Relaxed structures from a DFT study of interstitial C at the Σ11 (113)[1-10] symmetric tilt grain boundary in fluorite CoSi2

They can include metastable forms and reference structures, such as a clean host or a free molecule. Learned potentials proposed many of the starting structures, and made any amorphous part.

A slab (CCo60Si120, net moment 1.7 μB), relaxed in r2SCAN with the first 26 atoms held:
181
Lattice="9.3966 6.233 0 -5.638 6.233 0 0 0 36.9" pbc="T T F"
Si 1.898 6.158 16.86
Si 3.777 12.391 16.86
Si -1.894 6.297 16.988
Si 5.623 6.297 16.988
Co -0.006 2.196 17.152
Co 1.874 8.429 17.152
Si -3.769 4.502 17.34
Si 3.748 4.502 17.34
Si -0.004 4.662 17.339
Si 1.875 10.895 17.339
Co -3.834 6.801 18.39
Co 3.683 6.801 18.39
Co 0.057 6.857 18.439
Co 7.574 6.857 18.439
Si -1.757 2.994 18.504
Si 1.75 2.966 18.503
Si 0.123 9.226 18.504
Si 3.63 9.199 18.503
Si -3.775 4.689 19.567
Si 3.742 4.689 19.567
Si 0.009 4.753 19.599
Si 1.889 10.986 19.599
Si -1.894 6.41 19.857
Si 5.624 6.41 19.857
Si 0.006 0.122 19.954
Si 1.886 6.355 19.954
Si -0.045 3.308 6.503
Si 1.834 9.541 6.502
Co 0.043 5.592 6.836
Co 7.559 5.593 6.836
Si 0.108 7.9 7.226
Si 7.625 7.9 7.226
Si 1.733 1.737 7.259
Si 3.613 7.97 7.258
Si -1.783 6.138 7.972
Si 5.732 6.137 7.972
Si -5.605 6.228 7.971
Si 1.913 6.227 7.971
Co -1.922 8.366 8.243
Co 5.596 8.365 8.243
Co -0.018 2.237 8.615
Co 1.861 8.47 8.614
Si -3.781 4.382 8.698
Si 3.736 4.383 8.698
Si 0.026 4.478 8.771
Si 1.905 10.711 8.77
Si -1.976 2.723 9.588
Si 1.931 2.734 9.623
Si -0.096 8.956 9.588
Si 3.81 8.967 9.623
Co -1.923 5.004 9.905
Co 1.917 5.004 9.946
Co 5.595 5.004 9.905
Co 3.797 11.236 9.945
Si -1.896 7.276 10.334
Si 5.621 7.276 10.334
Si -0.006 0.995 10.457
Si 1.873 7.229 10.456
Si -0.017 5.571 11.12
Si 7.501 5.571 11.12
Si -3.75 5.572 11.176
Si 3.768 5.572 11.176
Co 1.9 1.593 11.616
Co -0.039 7.819 11.599
Co 3.779 7.826 11.616
Co 7.478 7.819 11.598
Si -1.896 3.874 11.955
Si 1.89 3.88 11.966
Si 5.622 3.874 11.955
Si 3.769 10.113 11.966
Si -0.013 2.161 12.794
Si -1.883 8.397 12.834
Si 1.866 8.394 12.794
Si 5.634 8.397 12.834
Co -0.008 4.467 13.11
Co 1.871 10.7 13.11
Co -3.758 4.453 13.176
Co 3.759 4.453 13.177
Si -3.767 6.714 13.621
Si 0 6.716 13.613
Si 3.751 6.714 13.621
Si 7.517 6.716 13.613
Si -1.875 5.024 14.346
Si 1.865 5.026 14.338
Si 5.642 5.025 14.346
Si 3.744 11.259 14.338
Co -0.007 1.048 14.874
Co -1.88 7.261 14.885
Co 1.873 7.281 14.875
Co 5.637 7.261 14.885
Si 3.762 3.315 15.135
Si -0.011 3.358 15.059
Si 5.642 9.548 15.135
Si 1.868 9.591 15.059
Si 1.946 1.595 16.057
Si 3.825 7.829 16.057
Si 7.436 7.85 16.075
Si -0.081 7.85 16.075
Co -1.856 3.929 16.399
Co 1.845 3.88 16.38
Co 5.661 3.929 16.399
Co 3.724 10.113 16.38
Co 1.868 4.016 20.519
Co -1.876 4.078 20.499
Co 5.641 4.078 20.499
Co 3.748 10.249 20.517
Si 1.88 1.738 20.762
Si -0.006 7.998 20.756
Si 3.759 7.971 20.757
Si 7.512 7.998 20.759
Si -0.013 3.451 21.746
Si 3.764 3.457 21.745
Si 1.867 9.687 21.748
Si 5.643 9.688 21.742
Co -1.88 7.411 21.931
Co 1.877 7.413 21.948
Co 5.635 7.412 21.93
Co -0.004 1.18 21.954
Si -1.886 5.168 22.523
Si 1.882 5.163 22.511
Si 5.631 5.169 22.52
Si 3.754 11.395 22.508
Si -3.756 6.846 23.208
Si 3.758 6.845 23.201
Si -0.003 6.855 23.22
Si 7.51 6.86 23.221
Co -3.768 4.587 23.718
Co 0.005 4.597 23.705
Co 3.755 4.589 23.727
Co 1.876 10.835 23.707
Si -0.01 2.298 24.024
Si -1.886 8.519 24.028
Si 1.871 8.534 24.012
Si 5.626 8.518 24.029
Si -1.872 4.012 24.874
Si 1.87 4.016 24.901
Si 5.643 4.022 24.894
Si 3.748 10.244 24.888
Co 1.854 1.709 25.226
Co 3.722 7.933 25.219
Co 0.016 7.967 25.231
Co 7.524 7.969 25.244
Si -3.779 5.709 25.697
Si 0.021 5.72 25.691
Si 3.734 5.705 25.714
Si 7.547 5.725 25.683
Si -1.874 7.399 26.423
Si 5.624 7.414 26.427
Si -0.016 1.188 26.508
Si 1.859 7.406 26.519
Co -1.846 5.144 26.886
Co 5.691 5.182 26.906
Co 3.731 11.381 26.944
Co 1.839 5.124 26.966
Si 1.833 2.821 27.177
Si -1.883 2.871 27.244
Si 0.006 9.112 27.208
Si 3.714 9.074 27.154
Si -3.683 4.608 28.025
Si 3.828 4.609 28.012
Si -0.075 4.673 28.239
Si 1.81 10.845 28.178
Co -1.913 8.585 28.36
Co 5.562 8.589 28.367
Co 1.876 8.616 28.532
Co -0.03 2.335 28.572
Si 0 0.093 28.921
Si -1.915 6.329 28.878
Si 1.717 6.333 28.948
Si 5.602 6.334 28.934
Co 1.936 3.904 29.232
Co 3.793 10.217 29.217
C -0.128 6.176 29.531
Si 3.736 7.925 29.642
Si -0.048 8.066 29.558
Si 7.407 8.061 29.566
Si 1.947 1.693 29.713
Co 3.67 5.691 29.949
Co -3.801 5.706 29.977
Si 3.922 3.494 30.429
Si 5.789 9.757 30.411

A slab (CCo60Si120, net moment 2 μB), relaxed in r2SCAN with the first 26 atoms held:
181
Lattice="9.3966 6.233 0 -5.638 6.233 0 0 0 36.9" pbc="T T F"
Si 1.898 6.158 16.86
Si 3.777 12.391 16.86
Si -1.894 6.297 16.988
Si 5.623 6.297 16.988
Co -0.006 2.196 17.152
Co 1.874 8.429 17.152
Si -3.769 4.502 17.34
Si 3.748 4.502 17.34
Si -0.004 4.662 17.339
Si 1.875 10.895 17.339
Co -3.834 6.801 18.39
Co 3.683 6.801 18.39
Co 0.057 6.857 18.439
Co 7.574 6.857 18.439
Si -1.757 2.994 18.504
Si 1.75 2.966 18.503
Si 0.123 9.226 18.504
Si 3.63 9.199 18.503
Si -3.775 4.689 19.567
Si 3.742 4.689 19.567
Si 0.009 4.753 19.599
Si 1.889 10.986 19.599
Si -1.894 6.41 19.857
Si 5.624 6.41 19.857
Si 0.006 0.122 19.954
Si 1.886 6.355 19.954
Si 1.131 9.592 6.44
Si -0.017 3.239 6.516
C 6.022 4.949 6.486
Co 7.648 5.711 6.781
Co -0.017 5.487 6.863
Si -0.072 7.715 7.22
Si 7.654 7.924 7.246
Si 1.759 1.722 7.311
Si 3.776 7.748 7.362
Si 1.852 6.139 7.931
Si 5.546 6.055 7.87
Si -1.882 6.087 7.982
Si -5.519 6.218 7.985
Co -1.933 8.35 8.342
Co 5.656 8.329 8.287
Co 1.915 8.461 8.285
Co 0.005 2.228 8.665
Si -3.752 4.351 8.727
Si 3.732 4.361 8.77
Si -0.004 4.451 8.816
Si 1.911 10.701 8.757
Si -0.015 8.955 9.524
Si -1.947 2.712 9.638
Si 3.782 8.96 9.576
Si 1.924 2.749 9.674
Co 5.622 5.002 9.897
Co 3.797 11.216 9.937
Co -1.928 4.989 9.967
Co 1.901 5.043 9.953
Si 1.878 7.304 10.34
Si -1.889 7.266 10.368
Si 5.63 7.267 10.367
Si -0.004 0.977 10.485
Si -0.014 5.585 11.137
Si 7.507 5.562 11.117
Si -3.763 5.568 11.196
Si 3.774 5.574 11.158
Co 1.898 1.589 11.644
Co 0.001 7.842 11.553
Co 3.751 7.836 11.582
Co 7.482 7.803 11.629
Si 5.628 3.884 11.942
Si -1.896 3.859 11.989
Si 1.892 3.887 11.974
Si 3.763 10.11 11.961
Si -0.012 2.159 12.81
Si -1.859 8.4 12.814
Si 1.871 8.397 12.786
Si 5.616 8.388 12.821
Co -0.003 4.468 13.12
Co 1.874 10.703 13.116
Co -3.766 4.443 13.186
Co 3.762 4.458 13.17
Si -3.763 6.707 13.637
Si 0.007 6.727 13.582
Si 3.745 6.724 13.598
Si 7.515 6.711 13.635
Si 1.87 5.031 14.339
Si 5.641 5.026 14.343
Si 3.744 11.257 14.345
Si -1.874 5.026 14.351
Co -0.006 1.045 14.884
Co -1.87 7.264 14.876
Co 1.872 7.282 14.871
Co 5.63 7.261 14.884
Si 3.765 3.317 15.129
Si -0.01 3.358 15.064
Si 5.638 9.543 15.14
Si 1.869 9.588 15.057
Si 1.951 1.596 16.055
Si -0.078 7.849 16.073
Si 3.82 7.827 16.055
Si 7.431 7.85 16.077
Co -1.856 3.929 16.4
Co 1.847 3.878 16.38
Co 5.661 3.929 16.398
Co 3.723 10.112 16.384
Co 1.869 4.016 20.518
Co -1.876 4.079 20.499
Co 5.64 4.078 20.499
Co 3.748 10.249 20.518
Si 1.879 1.738 20.76
Si -0.006 7.999 20.757
Si 3.758 7.971 20.759
Si 7.512 8 20.758
Si -0.013 3.454 21.746
Si 3.764 3.459 21.744
Si 1.866 9.687 21.746
Si 5.643 9.693 21.745
Co -0.003 1.181 21.949
Co -1.881 7.415 21.931
Co 1.876 7.414 21.95
Co 5.636 7.415 21.93
Si -1.887 5.171 22.521
Si 1.877 5.164 22.509
Si 5.63 5.171 22.52
Si 3.756 11.397 22.509
Si -3.758 6.849 23.203
Si 3.76 6.849 23.203
Si -0.006 6.862 23.22
Si 7.511 6.862 23.221
Co -3.765 4.594 23.724
Co -0.001 4.602 23.704
Co 3.753 4.593 23.724
Co 1.878 10.835 23.704
Si -0.01 2.302 24.013
Si -1.891 8.521 24.03
Si 1.87 8.535 24.013
Si 5.626 8.521 24.029
Si -1.874 4.028 24.89
Si 1.869 4.01 24.887
Si 5.643 4.028 24.89
Si 3.748 10.243 24.887
Co 1.843 1.705 25.224
Co 3.723 7.938 25.224
Co 0.012 7.976 25.238
Co 7.529 7.976 25.238
Si -3.77 5.705 25.711
Si 0.033 5.729 25.675
Si 3.747 5.705 25.711
Si 7.55 5.729 25.675
Si -1.886 7.408 26.418
Si 5.632 7.408 26.418
Si -0.024 1.167 26.505
Si 1.856 7.4 26.505
Co 1.842 5.126 26.946
Co -1.815 5.177 26.904
Co 5.702 5.177 26.904
Co 3.721 11.359 26.946
Si 1.808 2.824 27.176
Si -1.876 2.875 27.232
Si 0.004 9.108 27.232
Si 3.688 9.057 27.175
Si -3.681 4.613 28.012
Si 3.836 4.613 28.012
Si -0.068 4.551 28.167
Si 1.812 10.784 28.167
Co -1.944 8.599 28.337
Co 5.573 8.599 28.337
Co -0.043 2.299 28.575
Co 1.837 8.532 28.575
Si 0.01 0.061 28.933
Si -1.862 6.331 28.938
Si 1.89 6.294 28.933
Si 5.655 6.331 28.938
Co 1.913 3.968 29.23
Co 3.792 10.201 29.229
Si 1.911 1.695 29.65
Si -0.124 8.047 29.569
Si 7.393 8.047 29.569
Si 3.79 7.928 29.65
Co -3.761 5.688 29.964
Co 3.756 5.688 29.964
Si 3.923 3.505 30.415
Si 5.802 9.738 30.415

A slab (CCo60Si120, net moment 0.8 μB), relaxed in r2SCAN with the first 26 atoms held:
181
Lattice="9.3966 6.233 0 -5.638 6.233 0 0 0 36.9" pbc="T T F"
Si 1.898 6.158 16.86
Si 3.777 12.391 16.86
Si -1.894 6.297 16.988
Si 5.623 6.297 16.988
Co -0.006 2.196 17.152
Co 1.874 8.429 17.152
Si -3.769 4.502 17.34
Si 3.748 4.502 17.34
Si -0.004 4.662 17.339
Si 1.875 10.895 17.339
Co -3.834 6.801 18.39
Co 3.683 6.801 18.39
Co 0.057 6.857 18.439
Co 7.574 6.857 18.439
Si -1.757 2.994 18.504
Si 1.75 2.966 18.503
Si 0.123 9.226 18.504
Si 3.63 9.199 18.503
Si -3.775 4.689 19.567
Si 3.742 4.689 19.567
Si 0.009 4.753 19.599
Si 1.889 10.986 19.599
Si -1.894 6.41 19.857
Si 5.624 6.41 19.857
Si 0.006 0.122 19.954
Si 1.886 6.355 19.954
Si -0.045 3.308 6.502
Si 1.834 9.54 6.503
Co 0.043 5.592 6.836
Co 7.56 5.592 6.836
Si 0.108 7.9 7.226
Si 7.625 7.9 7.226
Si 1.734 1.737 7.258
Si 3.613 7.97 7.258
Si -1.783 6.137 7.972
Si 5.734 6.137 7.972
Si -5.604 6.227 7.971
Si 1.913 6.227 7.971
Co -1.922 8.365 8.243
Co 5.595 8.365 8.243
Co -0.018 2.236 8.614
Co 1.861 8.469 8.615
Si -3.781 4.382 8.699
Si 3.736 4.382 8.699
Si 0.026 4.477 8.771
Si 1.906 10.71 8.771
Si -1.975 2.722 9.588
Si 1.93 2.734 9.623
Si -0.096 8.955 9.588
Si 3.81 8.967 9.623
Co -1.923 5.003 9.905
Co 1.917 5.003 9.946
Co 5.595 5.003 9.905
Co 3.797 11.236 9.946
Si -1.897 7.275 10.334
Si 5.621 7.275 10.334
Si -0.006 0.995 10.457
Si 1.873 7.228 10.457
Si -0.017 5.57 11.12
Si 7.501 5.571 11.12
Si -3.75 5.571 11.176
Si 3.768 5.572 11.176
Co 1.9 1.592 11.616
Co -0.039 7.818 11.599
Co 3.779 7.826 11.616
Co 7.478 7.818 11.599
Si -1.896 3.873 11.955
Si 1.89 3.879 11.966
Si 5.622 3.873 11.955
Si 3.769 10.113 11.966
Si -0.014 2.16 12.794
Si -1.883 8.397 12.834
Si 1.866 8.393 12.794
Si 5.634 8.397 12.834
Co -0.008 4.466 13.11
Co 1.871 10.699 13.11
Co -3.758 4.452 13.177
Co 3.759 4.452 13.177
Si -3.767 6.714 13.621
Si 0 6.715 13.613
Si 3.751 6.714 13.621
Si 7.517 6.715 13.613
Si -1.875 5.024 14.346
Si 1.865 5.026 14.338
Si 5.642 5.024 14.346
Si 3.744 11.259 14.338
Co -0.007 1.048 14.874
Co -1.88 7.261 14.885
Co 1.873 7.281 14.874
Co 5.637 7.261 14.885
Si 3.762 3.315 15.135
Si -0.011 3.357 15.059
Si 5.642 9.548 15.136
Si 1.868 9.59 15.059
Si 1.945 1.595 16.057
Si 3.825 7.828 16.056
Si -0.081 7.85 16.075
Si 7.436 7.85 16.076
Co -1.856 3.929 16.399
Co 1.845 3.88 16.381
Co 5.661 3.929 16.399
Co 3.724 10.113 16.381
Co 1.87 4.017 20.521
Co -1.876 4.082 20.501
Co 5.639 4.076 20.497
Co 3.749 10.246 20.516
Si 1.88 1.74 20.757
Si -0.011 7.998 20.758
Si 3.754 7.968 20.756
Si 7.512 8.004 20.757
Si 1.866 9.673 21.733
Si 5.645 9.698 21.747
Si -0.013 3.461 21.753
Si 3.765 3.461 21.755
Co 0 1.184 21.948
Co -1.885 7.414 21.932
Co 5.632 7.415 21.928
Co 1.872 7.405 21.951
Si -1.891 5.173 22.529
Si 1.886 5.156 22.52
Si 5.627 5.171 22.514
Si 3.759 11.403 22.501
Si 3.758 6.841 23.199
Si -3.76 6.856 23.214
Si -0.009 6.862 23.229
Si 7.511 6.871 23.211
Co -3.776 4.603 23.736
Co 0.002 4.609 23.717
Co 3.766 4.588 23.745
Co 1.877 10.835 23.673
Si -0.001 2.31 24.012
Si -1.897 8.513 24.037
Si 1.87 8.534 24.012
Si 5.619 8.533 24.015
Si 1.871 4.006 24.895
Si 5.667 4.019 24.904
Si -1.879 4.06 24.902
Si 3.732 10.231 24.881
Co 1.838 1.7 25.249
Co 3.736 7.92 25.217
Co 0.005 7.97 25.245
Co 7.52 8.02 25.21
Si 7.545 5.783 25.595
Si -3.832 5.701 25.732
Si 0.023 5.713 25.71
Si 3.81 5.696 25.726
Si -1.889 7.404 26.434
Si 5.647 7.421 26.401
Si -0.053 1.178 26.508
Si 1.868 7.377 26.479
Co -1.86 5.179 26.93
Co 3.612 11.359 26.939
Co 1.881 5.11 26.952
Co 5.857 5.161 26.966
Si 1.814 2.813 27.204
Si -1.893 2.889 27.23
Si 0.018 9.091 27.246
Si 3.685 9.058 27.175
Si -3.756 4.617 28.013
Si 3.862 4.588 27.962
Si -0.036 4.548 28.134
Co -1.93 8.589 28.371
Co 5.565 8.614 28.363
Co 1.854 8.457 28.528
Co -0.054 2.319 28.571
Si 5.687 6.441 28.848
Si 9.302 6.28 28.927
Si -1.908 6.308 28.956
Si 1.943 6.267 28.969
Si 1.417 10.609 28.968
Co 3.679 10.208 29.213
Co 1.978 3.964 29.304
Si -0.082 7.874 29.539
Si 1.871 1.654 29.575
Si 7.404 8.18 29.607
Si 3.75 7.942 29.66
Co -3.846 5.682 29.952
Co 3.894 5.711 29.968
C 5.631 4.93 30.083
Si 4.323 3.538 30.361
Si 5.705 9.747 30.448

A slab (CCo60Si120, net moment 0.4 μB), relaxed in r2SCAN with the first 26 atoms held:
181
Lattice="9.3966 6.233 0 -5.638 6.233 0 0 0 36.9" pbc="T T F"
Si 1.898 6.158 16.86
Si 3.777 12.391 16.86
Si -1.894 6.297 16.988
Si 5.623 6.297 16.988
Co -0.006 2.196 17.152
Co 1.874 8.429 17.152
Si -3.769 4.502 17.34
Si 3.748 4.502 17.34
Si -0.004 4.662 17.339
Si 1.875 10.895 17.339
Co -3.834 6.801 18.39
Co 3.683 6.801 18.39
Co 0.057 6.857 18.439
Co 7.574 6.857 18.439
Si -1.757 2.994 18.504
Si 1.75 2.966 18.503
Si 0.123 9.226 18.504
Si 3.63 9.199 18.503
Si -3.775 4.689 19.567
Si 3.742 4.689 19.567
Si 0.009 4.753 19.599
Si 1.889 10.986 19.599
Si -1.894 6.41 19.857
Si 5.624 6.41 19.857
Si 0.006 0.122 19.954
Si 1.886 6.355 19.954
Si -0.046 3.309 6.502
Si 1.834 9.541 6.502
Co 0.043 5.592 6.836
Co 7.56 5.592 6.836
Si 0.108 7.9 7.226
Si 7.625 7.9 7.225
Si 1.734 1.739 7.258
Si 3.613 7.971 7.258
Si -1.784 6.137 7.973
Si 5.734 6.137 7.972
Si -5.604 6.227 7.971
Si 1.913 6.227 7.971
Co -1.922 8.365 8.243
Co 5.596 8.365 8.243
Co -0.018 2.236 8.613
Co 1.861 8.47 8.614
Si -3.781 4.383 8.698
Si 3.736 4.382 8.699
Si 0.026 4.477 8.771
Si 1.905 10.711 8.771
Si -1.975 2.723 9.588
Si 1.93 2.734 9.624
Si -0.096 8.956 9.588
Si 3.81 8.967 9.623
Co -1.923 5.004 9.906
Co 1.917 5.003 9.946
Co 5.594 5.004 9.905
Co 3.797 11.237 9.946
Si -1.897 7.276 10.334
Si 5.621 7.276 10.334
Si -0.006 0.996 10.456
Si 1.873 7.229 10.456
Si -0.017 5.571 11.12
Si 7.501 5.571 11.12
Si -3.75 5.572 11.176
Si 3.768 5.572 11.176
Co 1.9 1.593 11.616
Co -0.039 7.819 11.599
Co 3.779 7.826 11.616
Co 7.478 7.819 11.599
Si -1.896 3.873 11.955
Si 1.89 3.88 11.966
Si 5.622 3.874 11.955
Si 3.769 10.113 11.966
Si -0.014 2.16 12.794
Si -1.883 8.397 12.834
Si 1.866 8.394 12.794
Si 5.634 8.397 12.834
Co -0.008 4.467 13.11
Co 1.871 10.7 13.11
Co -3.758 4.452 13.177
Co 3.759 4.452 13.177
Si -3.767 6.714 13.621
Si 0 6.716 13.613
Si 3.751 6.715 13.621
Si 7.517 6.716 13.613
Si -1.875 5.024 14.346
Si 1.865 5.026 14.338
Si 5.642 5.024 14.346
Si 3.744 11.259 14.338
Co -0.007 1.048 14.874
Co -1.88 7.261 14.885
Co 1.873 7.281 14.874
Co 5.638 7.261 14.885
Si 3.762 3.315 15.135
Si -0.011 3.357 15.059
Si 5.642 9.548 15.136
Si 1.869 9.591 15.059
Si 1.946 1.595 16.058
Si 3.825 7.828 16.057
Si -0.081 7.85 16.075
Si 7.436 7.85 16.075
Co -1.856 3.93 16.399
Co 1.845 3.88 16.38
Co 5.661 3.929 16.399
Co 3.724 10.113 16.381
Co 1.868 4.016 20.517
Co -1.874 4.082 20.503
Co 5.638 4.075 20.495
Co 3.748 10.248 20.515
Si 1.885 1.738 20.766
Si -0.008 7.998 20.757
Si 3.755 7.97 20.754
Si 7.517 8.003 20.763
Si 3.761 3.455 21.747
Si 1.865 9.68 21.736
Si 5.644 9.694 21.74
Si -0.01 3.461 21.76
Co -1.875 7.409 21.941
Co 1.871 7.41 21.948
Co 5.632 7.415 21.922
Co 0.006 1.184 21.953
Si -1.874 5.167 22.533
Si 1.878 5.159 22.512
Si 5.625 5.171 22.511
Si 3.758 11.401 22.503
Si 3.756 6.843 23.192
Si -3.751 6.861 23.231
Si -0.002 6.856 23.23
Si 7.512 6.861 23.204
Co -3.763 4.597 23.717
Co 0.015 4.601 23.735
Co 3.748 4.591 23.723
Co 1.871 10.831 23.683
Si 0.009 2.298 24.024
Si -1.878 8.522 24.044
Si 1.864 8.532 24.012
Si 5.625 8.524 24.015
Si -1.878 4.031 24.892
Si 1.883 4.036 24.94
Si 5.645 4.008 24.878
Si 3.743 10.241 24.864
Co 3.719 7.93 25.207
Co 7.526 7.978 25.214
Co 1.875 1.739 25.267
Co 0.015 7.962 25.256
Si 7.547 5.735 25.645
Si -3.766 5.719 25.696
Si 0.028 5.718 25.712
Si 3.744 5.704 25.695
Si 5.628 7.405 26.399
Si -0.017 1.174 26.476
Si -1.859 7.393 26.467
Si 1.865 7.424 26.533
Co -1.85 5.147 26.942
Co 5.708 5.153 26.876
Co 3.715 11.378 26.896
Co 1.868 5.184 27.035
Si 3.709 9.078 27.137
Si -1.891 2.834 27.213
Si 1.932 2.794 27.241
Si 0.08 9.106 27.241
Si 3.845 4.496 27.943
Si -0.076 4.42 28.034
Si -3.72 4.606 28.006
Si 1.816 10.793 28.145
Co 5.573 8.625 28.31
Co -0.048 2.249 28.549
Co -1.776 8.527 28.475
Co 1.968 8.576 28.604
Si 5.53 6.372 28.822
Si -0.034 0.061 28.898
Si -2.013 6.22 28.982
Si 1.206 6.38 29.006
Co 1.847 3.925 29.225
Co 3.797 10.272 29.176
Si 7.353 8.01 29.548
Co 3.359 5.952 29.57
C -0.499 7.004 29.586
Si 1.893 1.683 29.68
Si 3.879 8.088 29.831
Si 0.068 8.701 29.947
Co -3.871 5.657 30.023
Si 3.826 3.934 30.413
Si 5.728 9.667 30.477

A slab (CCo60Si120, net moment 0.6 μB), relaxed in r2SCAN with the first 26 atoms held:
181
Lattice="9.3966 6.233 0 -5.638 6.233 0 0 0 36.9" pbc="T T F"
Si 1.898 6.158 16.86
Si 3.777 12.391 16.86
Si -1.894 6.297 16.988
Si 5.623 6.297 16.988
Co -0.006 2.196 17.152
Co 1.874 8.429 17.152
Si -3.769 4.502 17.34
Si 3.748 4.502 17.34
Si -0.004 4.662 17.339
Si 1.875 10.895 17.339
Co -3.834 6.801 18.39
Co 3.683 6.801 18.39
Co 0.057 6.857 18.439
Co 7.574 6.857 18.439
Si -1.757 2.994 18.504
Si 1.75 2.966 18.503
Si 0.123 9.226 18.504
Si 3.63 9.199 18.503
Si -3.775 4.689 19.567
Si 3.742 4.689 19.567
Si 0.009 4.753 19.599
Si 1.889 10.986 19.599
Si -1.894 6.41 19.857
Si 5.624 6.41 19.857
Si 0.006 0.122 19.954
Si 1.886 6.355 19.954
Si -0.025 3.271 6.504
Si 1.464 9.722 6.521
Co 0.017 5.552 6.82
Co 7.454 5.654 6.842
Si 0.025 7.826 7.188
Si 7.6 7.947 7.218
Si 1.736 1.706 7.285
C 3.69 5.83 7.379
Si 3.778 7.717 7.354
Si -1.797 6.128 7.981
Si 5.547 6.1 7.961
Si 1.896 6.152 7.989
Si 9.375 6.227 7.956
Co -1.915 8.358 8.287
Co 1.911 8.447 8.349
Co 5.641 8.402 8.318
Co -0.028 2.224 8.626
Si -3.759 4.389 8.736
Si 3.745 4.427 8.711
Si 0.023 4.46 8.772
Si 1.875 10.708 8.777
Si -0.022 8.952 9.543
Si -1.949 2.729 9.635
Si 1.922 2.742 9.616
Si 3.767 8.96 9.623
Co -1.907 5.02 9.93
Co 3.783 11.228 9.912
Co 1.882 5 9.974
Co 5.616 4.976 9.953
Si -1.884 7.291 10.346
Si 5.625 7.26 10.347
Si 1.881 7.279 10.369
Si -0.018 0.988 10.462
Si -0.019 5.583 11.138
Si 7.504 5.565 11.132
Si -3.762 5.566 11.165
Si 3.756 5.568 11.17
Co 1.893 1.587 11.614
Co -0.011 7.83 11.572
Co 3.761 7.825 11.603
Co 7.479 7.805 11.625
Si 3.764 10.109 11.95
Si -1.896 3.868 11.964
Si 1.893 3.868 11.984
Si 5.628 3.87 11.973
Si -0.011 2.158 12.8
Si -1.873 8.395 12.81
Si 1.87 8.394 12.786
Si 5.622 8.391 12.826
Co -0.009 4.463 13.118
Co 1.884 10.696 13.125
Co 3.761 4.447 13.186
Co -3.765 4.453 13.171
Si -3.766 6.713 13.621
Si 0.003 6.719 13.594
Si 3.75 6.713 13.609
Si 7.515 6.71 13.631
Si -1.879 5.024 14.346
Si 1.865 5.026 14.338
Si 5.646 5.025 14.346
Si 3.75 11.258 14.346
Co -0.004 1.046 14.877
Co -1.876 7.262 14.873
Co 1.871 7.279 14.872
Co 5.633 7.263 14.888
Si 3.764 3.31 15.139
Si -0.012 3.355 15.063
Si 5.639 9.549 15.131
Si 1.871 9.585 15.063
Si 1.949 1.594 16.057
Si -0.082 7.849 16.076
Si 3.823 7.827 16.059
Si 7.434 7.851 16.077
Co -1.856 3.929 16.398
Co 1.846 3.879 16.38
Co 5.66 3.929 16.4
Co 3.725 10.112 16.384
Co 1.868 4.016 20.518
Co -1.876 4.078 20.499
Co 5.641 4.078 20.499
Co 3.749 10.249 20.518
Si 1.878 1.738 20.76
Si -0.006 8 20.758
Si 3.758 7.971 20.759
Si 7.512 8 20.758
Si -0.013 3.454 21.746
Si 3.764 3.459 21.744
Si 1.867 9.687 21.745
Si 5.643 9.693 21.745
Co -0.004 1.18 21.949
Co -1.881 7.415 21.93
Co 1.876 7.413 21.949
Co 5.636 7.415 21.93
Si -1.888 5.171 22.521
Si 1.877 5.164 22.51
Si 5.63 5.171 22.52
Si 3.756 11.397 22.509
Si -3.758 6.85 23.204
Si 3.76 6.849 23.203
Si -0.006 6.862 23.221
Si 7.511 6.862 23.221
Co -3.765 4.594 23.724
Co -0.001 4.602 23.704
Co 3.753 4.594 23.724
Co 1.878 10.835 23.703
Si -0.01 2.302 24.013
Si -1.891 8.522 24.029
Si 1.87 8.535 24.013
Si 5.626 8.522 24.03
Si -1.874 4.028 24.89
Si 1.869 4.01 24.886
Si 5.643 4.028 24.89
Si 3.748 10.243 24.886
Co 1.844 1.706 25.225
Co 3.723 7.939 25.225
Co 0.012 7.976 25.238
Co 7.529 7.976 25.238
Si -3.77 5.706 25.712
Si 0.033 5.729 25.675
Si 3.747 5.706 25.711
Si 7.55 5.729 25.675
Si -1.886 7.408 26.418
Si 5.631 7.408 26.418
Si -0.024 1.167 26.505
Si 1.855 7.4 26.504
Co 1.842 5.126 26.945
Co -1.815 5.177 26.905
Co 5.702 5.177 26.904
Co 3.721 11.359 26.945
Si 1.808 2.824 27.177
Si -1.875 2.875 27.233
Si 0.004 9.108 27.232
Si 3.687 9.057 27.177
Si -3.681 4.614 28.015
Si 3.836 4.614 28.015
Si -0.067 4.55 28.168
Si 1.812 10.783 28.167
Co -1.944 8.599 28.337
Co 5.573 8.599 28.338
Co -0.043 2.297 28.575
Co 1.837 8.53 28.575
Si 0.012 0.06 28.933
Si -1.862 6.332 28.939
Si 1.891 6.293 28.933
Si 5.655 6.332 28.939
Co 1.913 3.968 29.232
Co 3.792 10.202 29.231
Si -0.124 8.046 29.567
Si 7.394 8.045 29.568
Si 1.912 1.696 29.654
Si 3.791 7.929 29.655
Co -3.76 5.689 29.969
Co 3.757 5.688 29.97
Si 3.923 3.504 30.416
Si 5.802 9.737 30.416
